Relaxed structures: Pnma BiF3(101) on P63/mmc InSe(0001)

1 cell of BiF3(101) on 4 of InSe(0001), with [010] along [1-100]; the film is strained by −0.2% and −2.4% in the plane and +1.4% along its normal. The learned potential PET-MAD placed the film on the substrate, for up to three pairs of terminations. DFT then relaxed up to 6 Å on each side of the interface, with the rest of the substrate held and the rest of the film rigid, and the same atoms of each slab alone.

The interface (20 Bi, 60 F, 24 In and 24 Se atoms), relaxed in r2SCAN+rVV10:
128
Lattice="0 6.9726 0 -8.0513 0 0 0 0 57.6" pbc="T T F"
Se -8.045 2.33 7.296
Se -4.019 2.33 7.296
Se -6.032 5.816 7.296
Se -2.006 5.816 7.296
In -6.033 1.17 8.565
In -2.007 1.17 8.565
In -8.045 4.656 8.565
In -4.02 4.656 8.565
In -6.038 1.162 11.363
In -2.013 1.162 11.363
In -4.026 4.648 11.363
In 0 4.648 11.363
Se -4.026 2.324 12.63
Se 0 2.324 12.63
Se -6.038 5.81 12.63
Se -2.013 5.81 12.63
Se -6.038 1.162 15.76
Se -2.013 1.162 15.76
Se -4.026 4.648 15.76
Se 0 4.648 15.76
In -4.026 2.324 17.027
In 0 2.324 17.027
In -6.038 5.81 17.027
In -2.013 5.81 17.027
In -4.026 2.324 19.818
In 0 2.324 19.818
In -6.038 5.81 19.818
In -2.013 5.81 19.818
Se -6.038 1.162 21.086
Se -2.013 1.162 21.086
Se -4.026 4.648 21.086
Se 0 4.648 21.086
Se -4.026 2.324 24.215
Se 0 2.324 24.215
Se -6.038 5.81 24.215
Se -2.013 5.81 24.215
In -6.038 1.168 25.474
In -2.012 1.171 25.491
In -8.05 4.644 25.504
In -4.028 4.643 25.46
In -4.028 4.62 28.226
In -6.047 1.239 28.257
In -2.021 1.213 28.287
In -0.02 4.635 28.306
Se -6.013 5.84 29.442
Se -2.061 5.822 29.443
Se -8.049 2.32 29.595
Se -4.042 2.343 29.575
F -0.091 5.197 31.476
F -3.899 5.308 32.022
F -2.183 0.559 32.203
F -2.078 3.192 32.26
Bi -6.174 5.377 32.718
F -5.535 0.623 32.931
F -5.579 3.165 32.932
Bi -1.866 5.347 32.94
Bi -3.387 1.871 33.496
F -7.889 6.727 33.569
F -7.857 4.093 33.754
Bi -7.167 1.898 34.179
F -3.359 4.06 34.406
F -3.366 6.699 34.405
F -1.579 1.878 34.82
F -5.806 5.409 34.975
F -5.29 1.89 35.377
F -1.425 5.365 35.69
F -7.638 0.612 36.07
F -7.621 3.117 36.122
Bi -3.635 5.368 36.316
F -3.135 0.615 36.86
F -3.13 3.15 36.862
Bi -7.427 5.366 36.865
Bi -1.195 1.887 37.337
F -5.482 4.1 37.347
F -5.489 6.645 37.352
Bi -4.913 1.877 37.836
F -0.996 4.093 38.092
F -0.982 6.65 38.075
F -7.236 1.885 38.617
F -3.385 5.365 38.759
F -2.887 1.874 39.161
F -7.083 5.35 39.291
F -5.282 0.604 39.836
F -5.269 3.15 39.83
Bi -1.356 5.382 40.067
F -0.792 0.616 40.556
F -0.789 3.156 40.556
Bi -5.075 5.361 40.571
Bi -6.884 1.887 41.062
F -3.119 4.1 41.072
F -3.127 6.645 41.077
Bi -2.551 1.877 41.561
F -6.685 4.093 41.817
F -6.671 6.65 41.8
F -4.874 1.885 42.342
F -1.023 5.365 42.484
F -0.524 1.874 42.886
F -4.721 5.35 43.016
F -2.92 0.604 43.561
F -2.906 3.15 43.555
Bi -7.045 5.382 43.792
F -6.481 0.616 44.281
F -6.478 3.156 44.281
Bi -2.713 5.361 44.295
Bi -4.534 1.887 44.769
F -0.784 4.108 44.792
F -0.785 6.641 44.788
Bi -0.292 1.89 45.334
F -4.328 4.116 45.537
F -4.34 6.621 45.538
F -2.481 1.895 45.912
F -6.685 5.367 46.231
F -6.104 1.886 46.728
F -2.354 5.371 46.837
F -0.566 0.578 47.243
F -0.559 3.189 47.251
Bi -4.802 5.371 47.451
F -4.053 0.551 48.022
F -4.055 3.207 48.016
Bi -0.512 5.376 48.137
F -6.406 4.087 48.702
F -6.401 6.649 48.698
Bi -1.982 1.887 48.806
Bi -5.703 1.886 48.951
F -1.721 4.06 49.458
F -1.708 6.684 49.463
F -8.008 1.882 49.703
F -3.75 1.891 50.276

The strained slab of Pnma BiF3(101) alone (20 Bi and 60 F atoms), relaxed in r2SCAN+rVV10:
80
Lattice="0 6.9726 0 -8.0513 0 0 0 0 32" pbc="T T F"
F -0.246 5.348 6.594
F -3.956 5.367 7.172
F -2.215 0.57 7.41
F -2.208 3.191 7.427
Bi -6.281 5.369 7.891
Bi -1.947 5.365 8.069
F -5.598 0.597 8.16
F -5.595 3.173 8.161
Bi -3.413 1.884 8.722
F -7.923 4.04 8.793
F -7.909 6.687 8.813
Bi -7.177 1.88 9.381
F -3.397 4.049 9.633
F -3.394 6.686 9.618
F -1.595 1.882 10.011
F -5.882 5.381 10.074
F -5.317 1.883 10.599
F -1.446 5.362 10.916
F -7.645 0.617 11.267
F -7.631 3.136 11.293
Bi -3.623 5.367 11.502
F -3.138 0.617 12.06
F -3.139 3.145 12.059
Bi -7.426 5.365 12.064
Bi -1.203 1.887 12.527
F -5.489 4.099 12.537
F -5.497 6.644 12.542
Bi -4.921 1.876 13.026
F -1.004 4.092 13.282
F -0.99 6.649 13.265
F -7.244 1.885 13.807
F -3.393 5.364 13.95
F -2.894 1.873 14.352
F -7.091 5.349 14.482
F -5.29 0.603 15.026
F -5.276 3.15 15.021
Bi -1.364 5.381 15.258
F -0.799 0.615 15.746
F -0.797 3.156 15.746
Bi -5.082 5.36 15.761
Bi -6.892 1.887 16.253
F -3.127 4.099 16.262
F -3.135 6.644 16.267
Bi -2.558 1.876 16.751
F -6.693 4.092 17.007
F -6.679 6.649 16.991
F -4.882 1.885 17.532
F -1.03 5.364 17.674
F -0.532 1.873 18.077
F -4.728 5.349 18.206
F -2.914 3.15 18.745
F -2.928 0.603 18.751
Bi -7.053 5.381 18.983
F -6.488 0.615 19.471
F -6.486 3.156 19.471
Bi -2.72 5.36 19.486
Bi -4.542 1.886 19.96
F -0.792 4.107 19.983
F -0.793 6.641 19.979
Bi -0.299 1.89 20.525
F -4.335 4.115 20.727
F -4.347 6.62 20.728
F -2.488 1.894 21.102
F -6.692 5.366 21.421
F -6.111 1.885 21.918
F -2.361 5.37 22.027
F -0.574 0.577 22.434
F -0.567 3.188 22.441
Bi -4.809 5.37 22.641
F -4.061 0.55 23.212
F -4.062 3.207 23.206
Bi -0.52 5.375 23.327
F -6.414 4.086 23.892
F -6.408 6.648 23.888
Bi -1.99 1.886 23.996
Bi -5.711 1.886 24.142
F -1.729 4.059 24.648
F -1.715 6.683 24.653
F -8.016 1.881 24.893
F -3.758 1.891 25.467
